Relaxed point defects in NbRh3 (Pm-3m)

Each is one defect in a periodic cell, named by the atoms that it adds and removes. Nearby atoms may have rearranged, and its site needn't be the most stable one. Unless it was free, the lattice is the bulk crystal's, which may come from another functional.

Fe in place of one Nb atom (FeNb11Rh36, net moment 4.5 μB), relaxed in r2SCAN:
48
Lattice="3.8662 7.7325 3.8662 3.8662 3.8662 -7.7325 -7.7325 3.8662 3.8662" pbc="T T T"
Rh 1.94 3.866 -5.806
Rh 3.867 5.793 -5.806
Rh 1.933 1.933 -3.866
Nb 0.001 3.866 -3.867
Rh -1.939 5.805 -3.866
Rh 1.934 5.796 -3.866
Nb -0.001 7.732 -3.867
Nb 3.882 7.732 -3.882
Rh 5.806 9.672 -3.867
Rh -0.001 1.928 -1.927
Rh -1.933 3.866 -1.933
Rh 1.932 3.868 -1.929
Rh -3.866 5.805 -1.939
Rh 0.002 5.803 -1.933
Rh 3.866 5.799 -1.933
Rh -1.941 7.731 -1.941
Rh 1.939 7.732 -1.939
Rh 0 9.66 -1.933
Rh 3.866 9.669 -1.934
Rh 1.929 11.597 -1.932
Fe 0 0 0
Rh -1.927 1.928 -0.001
Nb -3.867 3.866 0.001
Nb -0.001 3.864 -0.001
Rh -1.933 5.803 0.002
Rh 1.933 5.805 0
Nb -3.867 7.732 -0.001
Nb 0 7.732 0
Nb 3.867 7.733 0.001
Rh -1.933 9.66 0
Rh 1.933 9.662 -0.002
Nb 0.001 11.601 0.001
Rh -3.866 1.933 1.933
Rh -5.806 3.866 1.94
Rh -1.929 3.868 1.932
Rh 1.933 3.866 1.933
Rh -3.866 5.796 1.934
Rh 0 5.805 1.933
Rh -1.939 7.732 1.939
Rh 1.941 7.734 1.941
Rh -0.002 9.662 1.933
Rh -1.932 11.597 1.929
Rh -5.806 5.793 3.867
Rh -1.933 5.799 3.866
Nb -3.882 7.732 3.882
Nb 0.001 7.733 3.867
Rh -1.934 9.669 3.866
Rh -3.867 9.672 5.806

Fe in place of one Rh atom (FeNb12Rh35, net moment 2.2 μB), relaxed in r2SCAN:
48
Lattice="3.8662 7.7325 3.8662 3.8662 3.8662 -7.7325 -7.7325 3.8662 3.8662" pbc="T T T"
Rh 1.972 3.878 -5.797
Rh 0.031 5.802 -5.797
Fe 3.871 5.802 -5.797
Nb 0.012 3.87 -3.866
Rh -1.927 5.801 -3.868
Rh 1.969 5.805 -3.871
Nb 0.004 7.735 -3.865
Rh 1.938 9.67 -3.86
Rh 5.805 9.669 -3.864
Nb 3.871 7.752 -3.847
Rh 0.006 1.935 -1.938
Rh -1.926 3.869 -1.936
Rh 1.938 3.869 -1.931
Rh -3.859 5.798 -1.933
Rh 0.005 5.807 -1.935
Rh -1.957 7.743 -1.934
Rh 1.934 7.74 -1.931
Rh -0.021 9.669 -1.932
Rh 3.875 9.674 -1.926
Rh 1.938 11.602 -1.931
Rh -1.895 1.936 0.009
Nb -3.854 3.866 0.002
Nb 0.004 3.883 -0.014
Rh -5.788 5.801 0.003
Rh -1.928 5.802 0.002
Rh 1.932 5.804 0.001
Nb -3.861 7.721 0.018
Nb -0.002 7.739 0.003
Nb 3.871 7.735 0.001
Rh -1.96 9.668 -0.005
Rh 1.934 9.672 0
Nb -0.001 11.599 0.002
Rh -5.79 3.865 1.934
Rh -1.898 3.862 1.937
Rh 1.905 3.861 1.934
Rh -3.861 5.798 1.939
Rh 0.004 5.806 1.937
Rh -1.93 7.736 1.939
Rh 1.937 7.737 1.933
Rh -3.862 9.67 1.941
Rh 0.005 9.668 1.935
Rh -1.927 11.6 1.937
Rh -5.824 5.8 3.875
Nb -3.868 7.736 3.871
Nb 0.01 7.737 3.867
Rh -1.924 9.666 3.87
Rh -3.864 9.664 5.797
Nb -3.86 11.586 7.718
